Relaxed crystal structures

Sr3BiN (Pm-3m), relaxed in r2SCAN+rVV10:
{"group": "Pm-3m", "cell": {"a": 5.199}, "sites": [["Sr", "3c", 0, 0.5, 0.5], ["Bi", "1a", 0, 0, 0], ["N", "1b", 0.5, 0.5, 0.5]]}

SrZn(OH)4·H2O (P-1), relaxed in r2SCAN+rVV10:
{"group": "P-1", "cell": {"a": 6.188, "b": 6.197, "c": 7.762, "alpha": 73.19, "beta": 65.51, "gamma": 70.82}, "sites": [["Sr", "2i", 0.0536, 0.4156, 0.2532], ["Zn", "2i", 0.411, 0.758, 0.2274], ["O", "2i", 0.183, 0.7978, 0.1007], ["O", "2i", 0.1869, 0.8894, 0.7109], ["O", "2i", 0.2432, 0.316, 0.9177], ["O", "2i", 0.284, 0.5058, 0.4317], ["O", "2i", 0.3358, 0.0301, 0.341], ["H", "2i", 0.0548, 0.0119, 0.7796], ["H", "2i", 0.1953, 0.1709, 0.9525], ["H", "2i", 0.2402, 0.8113, 0.9627], ["H", "2i", 0.2373, 0.9553, 0.5682], ["H", "2i", 0.4219, 0.383, 0.4477], ["H", "2i", 0.4906, 0.061, 0.3176]]}

BaSr3Ti4O12 (P4/mmm), relaxed in r2SCAN+rVV10:
{"group": "P4/mmm", "cell": {"a": 3.919, "c": 15.675}, "sites": [["Ba", "1a", 0, 0, 0], ["Sr", "1b", 0, 0, 0.5], ["Sr", "2g", 0, 0, 0.2524], ["Ti", "2h", 0.5, 0.5, 0.1287], ["Ti", "2h", 0.5, 0.5, 0.3761], ["O", "1c", 0.5, 0.5, 0], ["O", "1d", 0.5, 0.5, 0.5], ["O", "2h", 0.5, 0.5, 0.2522], ["O", "4i", 0, 0.5, 0.1304], ["O", "4i", 0, 0.5, 0.3762]]}
